Relaxed structures from a DFT study of Mo on Si's site at the Si core of the basal 90° Shockley partial in SiC (P63mc)

They can include metastable forms and reference structures, such as a clean host or a free molecule. Learned potentials proposed many of the starting structures, and made any amorphous part.

The defect in the dipole's cell (C448MoSi447, charge -2, net moment 2 μB), relaxed in r2SCAN:
896
Lattice="19.5527 -20.1928 -1.5565 17.7566 20.1928 1.5522 0 0 12.3107" pbc="T T T"
Si 8.973 -2.387 -0.185
C 8.887 -5.507 -0.063
C 26.386 -2.796 -0.059
C 17.596 -17.96 -0.012
Si 19.38 -17.34 -0.008
C 19.464 -15.446 -0.01
Si 15.951 -14.786 -0.009
Si 21.249 -14.823 -0.012
C 15.978 -12.897 -0.01
C 21.287 -12.922 -0.014
Si 14.208 -12.276 -0.011
Si 19.515 -12.287 -0.012
Si 24.854 -12.306 -0.021
C 14.203 -10.401 -0.012
C 19.518 -10.397 -0.012
C 24.862 -10.398 -0.016
Si 12.427 -9.794 -0.013
Si 17.739 -9.765 -0.011
Si 23.076 -9.76 -0.014
Si 28.431 -9.748 -0.018
C 12.407 -7.919 -0.019
C 17.711 -7.874 -0.011
C 23.057 -7.86 -0.012
C 28.439 -7.823 -0.013
Si 8.881 -7.358 -0.035
Si 14.165 -7.284 -0.012
Si 19.48 -7.242 -0.011
Si 24.838 -7.208 -0.012
Si 30.23 -7.185 -0.019
C 14.122 -5.407 -0.009
C 19.419 -5.354 -0.01
C 24.786 -5.324 -0.01
C 30.261 -5.276 -0.025
Si 10.641 -4.889 -0.019
Si 5.409 -4.815 -0.021
Si 15.866 -4.749 -0.007
Si 21.186 -4.709 -0.012
Si 32.082 -4.67 -0.017
Si 26.567 -4.635 -0.007
C 10.65 -3.057 -0.009
C 5.494 -2.928 -0.019
C 15.764 -2.858 0
C 21.06 -2.815 -0.017
C 32.213 -2.771 -0.036
Si 13.983 -2.254 0.003
Si 3.795 -2.239 0.01
Si 19.253 -2.2 -0.008
Si 24.605 -2.146 -0.014
Si 30.422 -2.079 -0.032
C 13.779 -0.366 0.027
C 19.044 -0.314 -0.003
C 36.028 -0.3 -0.005
C 4.062 -0.346 0.072
Si 5.936 0.244 0.122
Si 11.988 0.23 0.07
Si 27.202 0.367 0.446
Si 9.405 0.205 1.201
C 8.072 -3.03 1.363
Si 25.108 0.47 1.429
C 8.968 2.097 1.413
C 20.244 -17.978 1.535
C 22.126 -15.465 1.529
C 16.819 -15.424 1.529
Si 18.593 -14.805 1.528
Si 23.924 -14.848 1.521
C 13.33 -12.877 1.53
C 18.628 -12.91 1.527
C 23.956 -12.938 1.52
Si 16.86 -12.279 1.528
Si 22.18 -12.296 1.525
C 11.547 -10.413 1.527
C 16.858 -10.396 1.527
C 22.186 -10.4 1.526
C 27.539 -10.404 1.519
Si 9.771 -9.814 1.524
Si 15.082 -9.777 1.528
Si 20.404 -9.764 1.527
Si 25.759 -9.747 1.522
C 9.761 -7.947 1.512
C 15.056 -7.894 1.526
C 20.377 -7.867 1.529
C 25.756 -7.831 1.525
Si 11.525 -7.329 1.526
Si 16.817 -7.257 1.529
Si 22.154 -7.23 1.527
Si 27.544 -7.161 1.528
C 6.256 -5.46 1.516
C 11.504 -5.466 1.529
C 16.761 -5.372 1.531
C 22.093 -5.341 1.529
C 27.539 -5.232 1.533
Si 8.028 -4.88 1.457
Si 13.236 -4.788 1.529
Si 18.516 -4.727 1.53
Si 23.869 -4.686 1.527
Si 29.387 -4.588 1.526
C 2.896 -2.872 1.541
C 13.162 -2.897 1.541
C 18.398 -2.834 1.533
C 23.73 -2.796 1.527
C 29.625 -2.722 1.514
Si 6.374 -2.359 1.526
Si 11.393 -2.311 1.526
Si 16.602 -2.217 1.541
Si 21.92 -2.183 1.529
Si 33.135 -2.164 1.527
C 21.679 -0.297 1.529
C 33.386 -0.27 1.506
Si 19.889 0.325 1.539
Si 35.176 0.34 1.526
C 14.378 2.179 1.549
C 19.719 2.219 1.542
Si 5.186 2.799 1.544
Si 10.752 2.76 1.514
Si 16.152 2.822 1.545
Si 21.47 2.858 1.541
Si 31.885 2.918 1.547
C 5.253 4.699 1.535
C 10.688 4.663 1.53
C 16.066 4.714 1.542
C 21.395 4.746 1.546
C 31.941 4.8 1.546
Si 7.059 5.312 1.508
Si 12.469 5.32 1.538
Si 17.839 5.354 1.543
C 7.08 7.233 1.525
C 12.444 7.231 1.539
C 17.797 7.251 1.543
C 23.119 7.275 1.548
C 28.426 7.316 1.545
Si 10.655 7.863 1.536
Si 16.013 7.872 1.542
Si 21.344 7.88 1.545
Si 26.652 7.905 1.549
C 10.657 9.778 1.539
C 16.006 9.767 1.543
C 21.329 9.761 1.543
C 26.643 9.77 1.539
Si 14.228 10.409 1.542
Si 19.558 10.394 1.543
Si 24.867 10.375 1.541
C 24.864 12.246 1.535
C 14.251 12.314 1.544
C 19.573 12.285 1.544
Si 16.039 12.934 1.545
Si 21.347 12.895 1.542
C 16.1 14.827 1.547
C 21.391 14.778 1.543
Si 17.894 15.451 1.548
Mo 27.597 -2.055 1.564
C 11.153 -0.421 1.592
C 1.356 -0.316 1.552
C 16.383 -0.331 1.558
Si 3.159 0.303 1.568
Si 14.566 0.285 1.582
Si 30.007 0.459 1.554
C 3.361 2.195 1.551
C 24.918 2.347 1.557
C 30.131 2.339 1.564
Si 26.682 2.937 1.599
C 26.67 4.819 1.575
Si 23.152 5.391 1.552
Si 28.426 5.444 1.55
C 18.017 17.347 1.554
Si 16.268 17.997 1.55
C 6.748 -0.524 1.758
C 28.317 -0.093 1.813
C 8.279 -0.528 2.471
Si 8.808 -2.359 2.905
Si 8.88 -7.345 3.046
C 8.876 -5.483 3.02
Si 10.615 -4.834 3.049
C 24.365 -0.251 3.018
C 30.875 -0.217 3.047
Si 7.943 2.722 2.971
C 7.957 4.645 3.025
C 17.592 -17.96 3.07
Si 19.377 -17.339 3.072
C 19.461 -15.446 3.069
Si 15.957 -14.779 3.069
Si 21.247 -14.822 3.067
C 15.981 -12.893 3.068
C 21.285 -12.921 3.065
Si 14.21 -12.278 3.07
Si 19.513 -12.288 3.067
Si 24.856 -12.307 3.056
C 14.205 -10.403 3.068
C 19.517 -10.397 3.067
C 24.864 -10.398 3.061
Si 12.429 -9.799 3.065
Si 17.738 -9.767 3.068
Si 23.079 -9.757 3.064
Si 28.43 -9.746 3.059
C 12.413 -7.928 3.06
C 17.71 -7.875 3.068
C 23.061 -7.855 3.065
C 28.438 -7.82 3.067
Si 14.168 -7.285 3.063
Si 19.479 -7.243 3.068
Si 24.843 -7.2 3.063
Si 30.23 -7.183 3.068
C 14.125 -5.408 3.064
C 19.418 -5.355 3.07
C 24.798 -5.309 3.064
C 30.26 -5.272 3.076
Si 5.41 -4.821 3.065
Si 15.866 -4.747 3.07
Si 21.184 -4.71 3.068
Si 32.087 -4.676 3.072
Si 26.581 -4.603 3.077
C 5.5 -2.942 3.073
C 10.573 -2.938 3.056
C 15.761 -2.853 3.077
C 21.055 -2.819 3.071
C 32.224 -2.788 3.09
Si 3.79 -2.248 3.08
Si 13.974 -2.248 3.085
Si 19.251 -2.201 3.074
Si 24.613 -2.137 3.058
Si 30.447 -2.076 3.058
C 3.979 -0.35 3.11
C 13.693 -0.365 3.14
C 19.035 -0.316 3.073
C 36.019 -0.298 3.078
Si 5.769 0.241 3.146
Si 0.514 0.323 3.095
Si 17.242 0.31 3.085
Si 22.543 0.352 3.053
Si 32.599 0.375 3.067
C 6.073 2.132 3.067
C 11.66 2.122 3.085
C 17.065 2.205 3.082
C 22.347 2.243 3.083
C 32.737 2.271 3.082
Si 2.494 2.832 3.093
Si 13.451 2.785 3.089
Si 18.824 2.841 3.079
Si 24.077 2.91 3.095
Si 34.502 2.878 3.081
Si 29.294 3.003 3.1
C 13.376 4.684 3.08
C 18.739 4.73 3.081
C 24.032 4.79 3.1
C 29.309 4.86 3.089
Si 9.76 5.285 3.063
Si 15.157 5.338 3.082
Si 20.502 5.369 3.083
Si 25.788 5.426 3.104
Si 31.077 5.44 3.085
C 9.759 7.212 3.073
C 15.121 7.241 3.081
C 20.462 7.26 3.083
C 25.771 7.301 3.091
Si 7.979 7.871 3.067
Si 13.333 7.867 3.08
Si 18.684 7.876 3.082
Si 23.996 7.893 3.086
Si 29.31 7.913 3.083
C 13.331 9.772 3.081
C 18.672 9.764 3.081
C 23.983 9.763 3.08
Si 11.551 10.431 3.078
Si 16.898 10.401 3.081
Si 22.212 10.384 3.081
C 16.919 12.299 3.083
C 22.217 12.266 3.08
C 11.567 12.352 3.081
Si 18.7 12.918 3.083
Si 23.989 12.863 3.074
Si 13.363 12.964 3.081
C 18.757 14.807 3.086
C 13.414 14.862 3.082
Si 20.541 15.426 3.084
Si 15.223 15.474 3.085
C 15.349 17.37 3.088
Si 18.919 17.98 3.095
C 26.398 -2.738 3.171
Si 11.818 0.221 3.187
C 27.547 2.391 3.172
Si 27.928 0.58 3.476
Si 8.34 0.215 4.293
C 8.058 -3.009 4.496
Si 29.999 0.545 4.505
C 8.797 2.083 4.502
C 20.243 -17.977 4.609
C 22.126 -15.463 4.604
C 16.813 -15.432 4.608
Si 18.589 -14.809 4.608
Si 23.923 -14.847 4.596
C 13.324 -12.888 4.609
C 18.626 -12.912 4.607
C 23.956 -12.937 4.596
Si 16.858 -12.281 4.608
Si 22.18 -12.294 4.602
C 11.548 -10.412 4.605
C 16.857 -10.397 4.608
C 22.188 -10.396 4.604
C 27.537 -10.405 4.595
Si 9.771 -9.815 4.599
Si 15.081 -9.776 4.606
Si 20.405 -9.761 4.605
Si 25.758 -9.746 4.6
C 9.762 -7.949 4.584
C 15.055 -7.891 4.605
C 20.382 -7.863 4.607
C 25.754 -7.828 4.603
Si 11.524 -7.326 4.59
Si 16.816 -7.257 4.607
Si 22.16 -7.224 4.604
Si 27.539 -7.163 4.606
C 6.257 -5.466 4.597
C 11.502 -5.46 4.582
C 16.76 -5.372 4.609
C 22.104 -5.332 4.608
C 27.527 -5.239 4.616
Si 8.02 -4.871 4.556
Si 13.242 -4.799 4.603
Si 18.515 -4.727 4.609
Si 23.882 -4.667 4.602
Si 29.332 -4.583 4.594
C 2.899 -2.867 4.621
C 13.176 -2.918 4.612
C 18.395 -2.835 4.613
C 23.743 -2.772 4.618
C 29.341 -2.621 4.588
Si 11.411 -2.365 4.626
Si 6.378 -2.3 4.608
Si 16.602 -2.217 4.617
Si 21.919 -2.177 4.612
Si 33.149 -2.167 4.612
Si 27.341 -2.06 4.643
C 1.372 -0.317 4.643
C 16.396 -0.33 4.624
C 21.672 -0.295 4.585
C 33.396 -0.275 4.62
Si 14.591 0.288 4.64
Si 19.884 0.325 4.604
Si 35.179 0.341 4.624
Si 25.112 0.381 4.594
C 3.376 2.189 4.635
C 14.394 2.182 4.623
C 19.714 2.219 4.618
C 24.959 2.284 4.633
C 30.163 2.404 4.634
Si 10.683 2.688 4.598
Si 5.207 2.784 4.628
Si 16.159 2.825 4.621
Si 21.462 2.859 4.617
Si 31.907 2.942 4.623
C 10.655 4.623 4.609
C 5.261 4.689 4.615
C 16.07 4.715 4.619
C 21.392 4.748 4.622
C 31.951 4.817 4.623
Si 7.066 5.299 4.587
Si 12.452 5.301 4.615
Si 17.841 5.356 4.62
Si 23.145 5.405 4.627
Si 28.428 5.444 4.634
C 7.082 7.225 4.602
C 12.436 7.22 4.616
C 17.799 7.252 4.621
C 23.115 7.284 4.625
C 28.427 7.316 4.626
Si 10.652 7.864 4.612
Si 16.014 7.873 4.619
Si 21.341 7.884 4.622
Si 26.651 7.905 4.627
C 10.656 9.78 4.615
C 16.006 9.767 4.619
C 21.327 9.763 4.62
C 26.642 9.769 4.617
Si 14.228 10.411 4.618
Si 19.557 10.394 4.621
Si 24.868 10.378 4.618
C 14.251 12.317 4.619
C 19.572 12.285 4.621
C 24.865 12.25 4.612
Si 16.039 12.935 4.621
Si 21.346 12.895 4.62
C 16.099 14.828 4.624
C 21.39 14.776 4.621
Si 17.894 15.452 4.626
C 18.016 17.35 4.633
Si 16.265 17.998 4.631
C 6.597 -0.403 4.687
Si 3.186 0.299 4.667
Si 26.675 2.972 4.679
C 26.663 4.837 4.656
C 11.022 -0.534 4.836
C 26.887 -0.222 4.789
C 9.481 -0.555 5.513
Si 8.973 -2.387 5.971
C 17.592 -17.963 6.145
Si 19.378 -17.341 6.148
C 19.462 -15.448 6.146
Si 15.942 -14.796 6.146
Si 21.248 -14.823 6.144
C 15.972 -12.904 6.145
C 21.286 -12.921 6.142
Si 14.206 -12.277 6.146
Si 19.514 -12.288 6.144
Si 24.854 -12.305 6.134
C 14.202 -10.402 6.144
C 19.518 -10.397 6.144
C 24.864 -10.396 6.138
Si 12.426 -9.794 6.143
Si 17.739 -9.766 6.145
Si 23.082 -9.752 6.141
Si 28.431 -9.751 6.135
C 12.406 -7.919 6.137
C 17.712 -7.874 6.145
C 23.069 -7.845 6.143
C 28.439 -7.827 6.139
Si 8.88 -7.358 6.121
Si 14.165 -7.284 6.144
Si 19.481 -7.241 6.145
Si 24.853 -7.19 6.142
Si 30.231 -7.193 6.132
C 8.887 -5.507 6.093
C 14.121 -5.407 6.146
C 19.42 -5.353 6.147
C 24.818 -5.283 6.146
C 30.259 -5.281 6.126
Si 10.641 -4.889 6.136
Si 5.41 -4.815 6.134
Si 15.865 -4.749 6.148
Si 21.186 -4.707 6.145
Si 32.081 -4.681 6.139
C 10.65 -3.057 6.146
C 5.495 -2.928 6.136
C 32.175 -2.779 6.136
Si 30.376 -2.102 6.119
C 24.228 -0.262 6.105
C 30.68 -0.214 6.101
Si 22.486 0.344 6.129
Si 32.516 0.371 6.134
C 11.687 2.123 6.141
Si 7.955 2.726 6.09
C 7.961 4.648 6.124
Si 9.76 5.289 6.143
C 9.76 7.215 6.15
Si 7.979 7.871 6.144
Si 26.613 -4.605 6.174
C 15.762 -2.857 6.155
C 21.053 -2.814 6.151
C 26.557 -2.676 6.243
Si 13.982 -2.254 6.158
Si 3.796 -2.239 6.166
Si 19.248 -2.199 6.153
Si 24.625 -2.119 6.161
C 13.779 -0.365 6.182
C 4.063 -0.346 6.227
C 19.041 -0.313 6.155
C 36.031 -0.302 6.156
Si 11.988 0.23 6.225
Si 0.511 0.324 6.17
Si 17.235 0.31 6.167
C 6.104 2.141 6.183
C 17.063 2.204 6.163
C 22.343 2.243 6.153
C 32.714 2.26 6.162
C 27.518 2.354 6.232
Si 2.492 2.835 6.168
Si 13.464 2.797 6.152
Si 18.824 2.839 6.16
Si 24.07 2.924 6.155
Si 29.274 2.945 6.179
Si 34.491 2.868 6.162
C 13.381 4.691 6.155
C 18.739 4.728 6.16
C 24.028 4.797 6.162
C 29.296 4.822 6.173
Si 15.16 5.341 6.156
Si 20.503 5.368 6.162
Si 25.784 5.436 6.185
Si 31.066 5.424 6.162
C 15.123 7.242 6.157
C 20.463 7.259 6.162
C 25.769 7.307 6.171
Si 13.334 7.866 6.154
Si 18.684 7.876 6.16
Si 23.994 7.895 6.164
Si 29.31 7.915 6.162
C 13.333 9.77 6.155
C 18.672 9.764 6.16
C 23.982 9.765 6.158
Si 11.553 10.426 6.154
Si 16.898 10.401 6.159
Si 22.211 10.385 6.159
C 11.573 12.34 6.156
C 16.919 12.299 6.16
C 22.216 12.266 6.158
Si 18.7 12.918 6.161
Si 23.99 12.861 6.153
Si 13.367 12.958 6.16
C 18.757 14.808 6.163
C 13.421 14.853 6.164
Si 20.541 15.429 6.163
Si 15.227 15.471 6.165
C 15.357 17.366 6.174
Si 18.921 17.98 6.175
Si 5.936 0.244 6.277
Si 27.173 0.531 6.52
Si 9.405 0.206 7.357
C 8.072 -3.03 7.518
Si 8.028 -4.88 7.613
Si 25.081 0.522 7.564
C 8.968 2.097 7.568
C 20.244 -17.979 7.689
C 22.127 -15.465 7.684
C 16.813 -15.43 7.684
Si 18.588 -14.808 7.683
Si 23.924 -14.848 7.676
C 13.327 -12.883 7.685
C 18.625 -12.912 7.682
C 23.956 -12.938 7.675
Si 16.857 -12.282 7.683
Si 22.18 -12.293 7.679
C 11.547 -10.413 7.683
C 16.857 -10.398 7.682
C 22.188 -10.394 7.68
C 27.538 -10.406 7.674
Si 9.771 -9.814 7.681
Si 15.081 -9.778 7.683
Si 20.406 -9.761 7.682
Si 25.758 -9.748 7.677
C 9.761 -7.947 7.667
C 15.056 -7.894 7.681
C 20.383 -7.863 7.683
C 25.757 -7.829 7.68
Si 11.525 -7.329 7.682
Si 16.816 -7.257 7.684
Si 22.161 -7.223 7.683
Si 27.546 -7.179 7.683
C 6.257 -5.46 7.671
C 11.504 -5.466 7.684
C 16.76 -5.372 7.686
C 22.105 -5.332 7.684
C 27.552 -5.266 7.691
Si 13.236 -4.788 7.684
Si 18.514 -4.726 7.686
Si 23.882 -4.673 7.684
Si 29.382 -4.648 7.682
C 2.899 -2.873 7.696
C 13.161 -2.897 7.696
C 18.39 -2.834 7.689
C 23.756 -2.783 7.686
C 29.457 -2.754 7.683
Si 6.375 -2.359 7.681
Si 11.392 -2.311 7.681
Si 16.598 -2.217 7.697
Si 21.923 -2.178 7.686
Si 33.122 -2.17 7.682
C 11.153 -0.42 7.747
C 1.359 -0.317 7.708
C 16.381 -0.33 7.714
C 21.682 -0.294 7.686
C 33.381 -0.278 7.665
Si 3.16 0.303 7.724
Si 14.565 0.286 7.738
Si 19.889 0.325 7.696
Si 35.175 0.337 7.684
Si 29.937 0.393 7.687
C 3.362 2.195 7.707
C 14.378 2.179 7.705
C 19.721 2.22 7.698
C 30.091 2.291 7.718
C 24.912 2.38 7.709
Si 5.187 2.799 7.699
Si 10.752 2.76 7.67
Si 16.152 2.822 7.701
Si 21.471 2.859 7.697
Si 31.864 2.893 7.702
C 5.254 4.699 7.69
C 10.688 4.663 7.685
C 16.066 4.714 7.697
C 21.395 4.746 7.702
C 26.666 4.842 7.733
C 31.926 4.782 7.701
Si 7.059 5.312 7.662
Si 12.47 5.32 7.693
Si 17.839 5.354 7.698
Si 23.15 5.395 7.709
Si 28.427 5.452 7.708
C 7.08 7.233 7.679
C 12.444 7.23 7.694
C 17.797 7.251 7.698
C 23.118 7.277 7.704
C 28.426 7.32 7.701
Si 10.655 7.862 7.691
Si 16.013 7.872 7.697
Si 21.343 7.882 7.701
Si 26.65 7.908 7.707
C 10.657 9.778 7.693
C 16.006 9.766 7.698
C 21.328 9.762 7.698
C 26.642 9.772 7.695
Si 14.228 10.408 7.697
Si 19.558 10.394 7.698
Si 24.866 10.376 7.696
C 24.864 12.246 7.691
C 14.252 12.312 7.698
C 19.573 12.285 7.699
Si 16.04 12.932 7.7
Si 21.347 12.895 7.697
C 16.101 14.825 7.703
C 21.392 14.778 7.698
Si 17.895 15.45 7.704
C 18.018 17.346 7.712
Si 16.269 17.996 7.71
Si 27.654 -2.089 7.751
Si 26.668 2.979 7.765
C 6.748 -0.524 7.913
C 28.167 -0.238 7.886
C 8.279 -0.528 8.627
Si 8.808 -2.359 9.061
Si 7.944 2.722 9.127
C 17.589 -17.96 9.222
Si 19.376 -17.34 9.225
C 19.46 -15.447 9.222
Si 15.953 -14.782 9.225
Si 21.246 -14.822 9.221
C 15.98 -12.895 9.224
C 21.285 -12.921 9.218
Si 14.208 -12.28 9.225
Si 19.513 -12.288 9.221
Si 24.856 -12.308 9.211
C 14.205 -10.405 9.223
C 19.517 -10.397 9.22
C 24.865 -10.399 9.216
Si 12.429 -9.799 9.221
Si 17.739 -9.767 9.221
Si 23.082 -9.754 9.219
Si 28.431 -9.753 9.215
C 12.413 -7.929 9.215
C 17.711 -7.875 9.222
C 23.068 -7.847 9.221
C 28.44 -7.832 9.221
Si 8.88 -7.345 9.201
Si 14.167 -7.286 9.219
Si 19.48 -7.242 9.222
Si 24.853 -7.195 9.221
Si 30.232 -7.195 9.227
C 8.876 -5.483 9.176
C 14.124 -5.408 9.219
C 19.419 -5.355 9.223
C 24.82 -5.29 9.22
C 30.261 -5.284 9.235
Si 5.41 -4.821 9.22
Si 10.614 -4.834 9.205
Si 15.865 -4.747 9.225
Si 21.184 -4.709 9.222
Si 32.086 -4.69 9.227
Si 26.616 -4.615 9.22
C 5.501 -2.943 9.228
C 10.573 -2.938 9.211
C 15.758 -2.853 9.233
C 21.05 -2.819 9.217
C 32.192 -2.797 9.232
C 26.563 -2.691 9.202
Si 3.791 -2.249 9.236
Si 13.973 -2.248 9.241
Si 19.247 -2.201 9.226
Si 24.666 -2.125 9.197
Si 30.408 -2.109 9.231
C 19.035 -0.316 9.228
C 36.02 -0.3 9.232
C 24.398 -0.241 9.161
C 30.829 -0.245 9.18
Si 0.515 0.322 9.249
Si 17.242 0.311 9.241
Si 22.553 0.352 9.208
Si 32.572 0.362 9.213
C 6.074 2.132 9.222
C 11.66 2.122 9.241
C 17.066 2.205 9.237
C 22.352 2.242 9.238
C 32.72 2.259 9.235
Si 2.495 2.831 9.248
Si 13.451 2.785 9.244
Si 18.825 2.841 9.235
Si 34.492 2.871 9.234
C 7.957 4.645 9.18
C 13.376 4.684 9.235
C 18.74 4.73 9.237
C 29.303 4.849 9.241
Si 9.76 5.285 9.219
Si 15.157 5.337 9.237
Si 20.503 5.368 9.24
Si 31.071 5.433 9.241
C 9.759 7.212 9.228
C 15.122 7.241 9.236
C 20.463 7.259 9.239
C 25.77 7.303 9.249
Si 7.979 7.87 9.222
Si 13.333 7.866 9.235
Si 18.684 7.876 9.237
Si 23.995 7.894 9.244
Si 29.309 7.912 9.24
C 13.331 9.771 9.236
C 18.672 9.764 9.237
C 23.983 9.764 9.236
Si 11.551 10.428 9.233
Si 16.898 10.4 9.237
Si 22.212 10.385 9.237
C 11.568 12.348 9.235
C 16.92 12.297 9.238
C 22.217 12.267 9.235
Si 18.7 12.917 9.238
Si 23.989 12.863 9.229
Si 13.365 12.958 9.236
C 18.758 14.806 9.241
C 13.415 14.855 9.237
Si 20.542 15.426 9.239
Si 15.224 15.471 9.241
C 15.34 17.368 9.243
Si 18.922 17.979 9.25
C 3.98 -0.351 9.266
C 13.692 -0.365 9.295
Si 5.77 0.241 9.301
Si 11.818 0.221 9.342
C 27.533 2.369 9.308
Si 24.077 2.917 9.263
Si 29.28 2.992 9.254
C 24.031 4.794 9.259
Si 25.787 5.431 9.27
Si 27.878 0.549 9.607
Si 8.341 0.215 10.448
Si 29.978 0.543 10.643
C 9.762 -7.949 10.74
Si 11.524 -7.326 10.745
C 11.502 -5.46 10.738
Si 8.02 -4.871 10.712
C 8.058 -3.009 10.651
C 23.748 -2.774 10.73
Si 21.924 -2.179 10.747
C 21.682 -0.296 10.737
C 8.797 2.083 10.657
Si 7.066 5.299 10.742
C 20.242 -17.977 10.763
C 22.126 -15.463 10.758
C 16.816 -15.428 10.763
Si 18.591 -14.808 10.762
Si 23.923 -14.847 10.751
C 13.325 -12.889 10.764
C 18.627 -12.911 10.761
C 23.956 -12.937 10.751
Si 16.86 -12.279 10.762
Si 22.18 -12.295 10.756
C 11.548 -10.414 10.76
C 16.858 -10.396 10.761
C 22.187 -10.398 10.756
C 27.538 -10.406 10.752
Si 9.771 -9.815 10.755
Si 15.082 -9.776 10.76
Si 20.405 -9.762 10.759
Si 25.757 -9.749 10.755
C 15.055 -7.891 10.759
C 20.381 -7.864 10.76
C 25.754 -7.833 10.759
Si 16.817 -7.257 10.761
Si 22.159 -7.225 10.761
Si 27.541 -7.173 10.759
C 6.257 -5.466 10.752
C 16.76 -5.372 10.763
C 22.102 -5.333 10.759
C 27.529 -5.258 10.763
Si 13.242 -4.799 10.759
Si 18.515 -4.727 10.763
Si 23.881 -4.671 10.757
Si 29.333 -4.591 10.766
C 2.899 -2.867 10.776
C 13.175 -2.919 10.768
C 18.395 -2.835 10.766
C 29.342 -2.628 10.766
Si 11.411 -2.365 10.781
Si 6.378 -2.3 10.764
Si 16.602 -2.218 10.771
Si 33.151 -2.169 10.757
Si 27.327 -2.082 10.829
C 6.597 -0.403 10.843
C 1.372 -0.317 10.797
C 16.397 -0.331 10.779
C 33.385 -0.275 10.761
Si 3.187 0.298 10.822
Si 14.591 0.288 10.795
Si 19.889 0.324 10.758
Si 35.174 0.34 10.772
Si 25.125 0.376 10.764
C 3.376 2.189 10.79
C 14.394 2.182 10.778
C 19.716 2.219 10.773
C 24.96 2.277 10.79
C 30.15 2.395 10.779
Si 10.683 2.688 10.753
Si 5.207 2.784 10.783
Si 16.16 2.825 10.776
Si 21.465 2.857 10.776
Si 31.897 2.937 10.778
C 10.655 4.623 10.764
C 5.261 4.689 10.77
C 16.07 4.715 10.775
C 21.393 4.746 10.778
C 26.666 4.819 10.809
C 31.947 4.812 10.777
Si 12.453 5.3 10.771
Si 17.841 5.355 10.776
Si 23.146 5.403 10.788
Si 28.426 5.436 10.793
C 7.083 7.225 10.758
C 12.436 7.219 10.772
C 17.799 7.251 10.776
C 23.115 7.282 10.782
C 28.426 7.311 10.781
Si 10.653 7.862 10.768
Si 16.014 7.872 10.775
Si 21.341 7.883 10.778
Si 26.652 7.903 10.785
C 10.657 9.777 10.771
C 16.007 9.767 10.775
C 21.327 9.763 10.776
C 26.642 9.768 10.773
Si 14.228 10.41 10.774
Si 19.557 10.394 10.776
Si 24.868 10.377 10.774
C 24.865 12.25 10.768
C 14.252 12.315 10.775
C 19.572 12.284 10.777
Si 16.04 12.933 10.776
Si 21.346 12.894 10.775
C 16.101 14.826 10.778
C 21.391 14.776 10.777
Si 17.895 15.452 10.78
C 18.018 17.349 10.785
Si 16.267 17.997 10.782
C 26.886 -0.25 10.937
Si 26.684 2.943 10.851
C 11.022 -0.534 10.991
C 9.481 -0.555 11.669
C 30.687 -0.187 12.243
Si 7.955 2.726 12.245
C 24.233 -0.272 12.261
Si 0.509 0.324 12.323
Si 17.237 0.31 12.321
Si 22.495 0.342 12.287
Si 32.519 0.381 12.282
C 6.104 2.141 12.338
C 11.687 2.123 12.296
C 17.063 2.204 12.317
C 22.343 2.241 12.31
C 32.721 2.268 12.313
Si 2.492 2.835 12.322
Si 13.464 2.797 12.308
Si 18.824 2.838 12.315
Si 24.077 2.908 12.321
Si 29.264 2.93 12.339
Si 34.494 2.872 12.315
C 7.961 4.648 12.28
C 13.381 4.69 12.31
C 18.739 4.728 12.315
C 24.031 4.788 12.319
C 29.297 4.816 12.327
Si 9.761 5.288 12.299
Si 15.16 5.341 12.312
Si 20.503 5.367 12.317
Si 25.79 5.422 12.342
Si 31.065 5.421 12.319
C 9.76 7.215 12.306
C 15.123 7.242 12.313
C 20.462 7.259 12.317
C 25.77 7.298 12.325
Si 7.979 7.87 12.3
Si 13.334 7.865 12.31
Si 18.684 7.876 12.315
Si 23.997 7.892 12.32
Si 29.31 7.912 12.317
C 13.333 9.769 12.311
C 18.672 9.764 12.315
C 23.983 9.763 12.313
Si 11.553 10.424 12.312
Si 16.898 10.401 12.315
Si 22.212 10.384 12.314
C 11.573 12.339 12.315
C 16.919 12.299 12.316
C 22.217 12.265 12.313
Si 18.7 12.918 12.316
Si 23.99 12.86 12.308
Si 13.367 12.957 12.316
C 18.757 14.808 12.318
C 13.422 14.852 12.318
Si 20.541 15.428 12.318
Si 15.228 15.471 12.318
C 15.359 17.367 12.317
Si 18.921 17.98 12.329
C 27.524 2.296 12.384
